Relaxed crystal structures

Cr2ZrO8 (Pmn21), relaxed in r2SCAN:
{"group": "Pmn2_1", "cell": {"a": 5.679, "b": 7.623, "c": 8.814}, "sites": [["Zr", "2a", 0, 0.2459, 0], ["Cr", "2a", 0, 0.0369, 0.3822], ["Cr", "2a", 0, 0.5852, 0.7055], ["O", "2a", 0, 0.102, 0.2025], ["O", "2a", 0, 0.1996, 0.4898], ["O", "2a", 0, 0.4017, 0.8087], ["O", "2a", 0, 0.7477, 0.8139], ["O", "4b", 0.2377, 0.9144, 0.4163], ["O", "4b", 0.2599, 0.4057, 0.0976]]}

Pb2ZrO6 (Pbcn), relaxed in r2SCAN:
{"group": "Pbcn", "cell": {"a": 5.023, "b": 17.705, "c": 5.382}, "sites": [["Zr", "4c", 0, 0.0591, 0.25], ["Pb", "4c", 0, 0.7247, 0.25], ["Pb", "4c", 0, 0.3955, 0.25], ["O", "8d", 0.2695, 0.1296, 0.4201], ["O", "8d", 0.2198, 0.9679, 0.4307], ["O", "8d", 0.2363, 0.3022, 0.427]]}

CmZrO4 (Fd-3m), relaxed in r2SCAN:
{"group": "Fd-3m", "origin": 2, "cell": {"a": 10.491}, "sites": [["Zr", "16c", 0, 0, 0], ["Cm", "16d", 0.5, 0.5, 0.5], ["O", "48f", 0.3649, 0.125, 0.125], ["O", "8a", 0.125, 0.125, 0.125], ["O", "8b", 0.375, 0.375, 0.375]]}

Mn2ZrO6 (Pbcn), relaxed in r2SCAN:
{"group": "Pbcn", "cell": {"a": 13.595, "b": 5.21, "c": 4.98}, "sites": [["Zr", "4c", 0, 0.2184, 0.75], ["Mn", "8d", 0.1714, 0.3464, 0.34], ["O", "8d", 0.0849, 0.0895, 0.4328], ["O", "8d", 0.0893, 0.4307, 1.0453], ["O", "8d", 0.2608, 0.1324, 0.1721]]}

Co2ZrO6 (Pbcn), relaxed in r2SCAN:
{"group": "Pbcn", "cell": {"a": 13.28, "b": 5.147, "c": 4.95}, "sites": [["Zr", "4c", 0, 0.2187, 0.75], ["Co", "8d", 0.174, 0.355, 0.3389], ["O", "8d", 0.0884, 0.0902, 0.436], ["O", "8d", 0.0905, 0.4289, 0.0465], ["O", "8d", 0.2592, 0.135, 0.1724]]}

PbZr2O6 (P21/c), relaxed in r2SCAN:
{"group": "P2_1/c", "cell": {"a": 15.715, "b": 5.24, "c": 5.447, "beta": 97.83}, "sites": [["Zr", "4e", 0.0884, 0.0335, 0.2077], ["Zr", "4e", 0.4276, 0.0381, 0.2159], ["Pb", "4e", 0.7557, 0.0301, 0.2049], ["O", "4e", 0.0204, 0.3107, 0.3652], ["O", "4e", 0.3621, 0.3206, 0.3644], ["O", "4e", 0.6872, 0.3358, 0.3461], ["O", "4e", 0.1433, 0.7317, 0.4424], ["O", "4e", 0.4835, 0.7563, 0.4724], ["O", "4e", 0.822, 0.7746, 0.4728]]}

PbZr2O6 (Pbca), relaxed in r2SCAN:
{"group": "Pbca", "cell": {"a": 31.2, "b": 5.26, "c": 5.382}, "sites": [["Zr", "8c", 0.0447, 0.0411, 0.168], ["Zr", "8c", 0.1171, 0.9611, 0.6801], ["Pb", "8c", 0.2088, 0.025, 0.0255], ["O", "8c", 0.0111, 0.3307, 0.3369], ["O", "8c", 0.176, 0.3438, 0.1879], ["O", "8c", 0.1482, 0.6655, 0.5187], ["O", "8c", 0.0724, 0.7557, 0.4053], ["O", "8c", 0.2373, 0.8079, 0.322], ["O", "8c", 0.0892, 0.2404, 0.4404]]}

PbZr2O6 (Pc), relaxed in r2SCAN:
{"group": "Pc", "cell": {"a": 5.213, "b": 15.904, "c": 5.364, "beta": 98.81}, "sites": [["Pb", "2a", 0.275, 0.9252, 0.208], ["Pb", "2a", 0.7269, 0.9015, 0.7888], ["Zr", "2a", 0.2734, 0.2684, 0.2097], ["Zr", "2a", 0.2741, 0.5948, 0.2076], ["Zr", "2a", 0.7244, 0.2425, 0.7923], ["Zr", "2a", 0.7241, 0.5683, 0.7898], ["O", "2a", 0.0933, 0.0374, 0.3228], ["O", "2a", 0.0702, 0.3649, 0.3443], ["O", "2a", 0.0706, 0.6913, 0.3425], ["O", "2a", 0.9259, 0.795, 0.6564], ["O", "2a", 0.9132, 0.1402, 0.6695], ["O", "2a", 0.929, 0.4729, 0.6531], ["O", "2a", 0.4484, 0.1766, 0.4791], ["O", "2a", 0.4507, 0.5023, 0.4756], ["O", "2a", 0.4495, 0.8293, 0.4766], ["O", "2a", 0.5466, 0.6609, 0.5218], ["O", "2a", 0.5565, 0.9963, 0.5193], ["O", "2a", 0.5477, 0.3345, 0.5225]]}
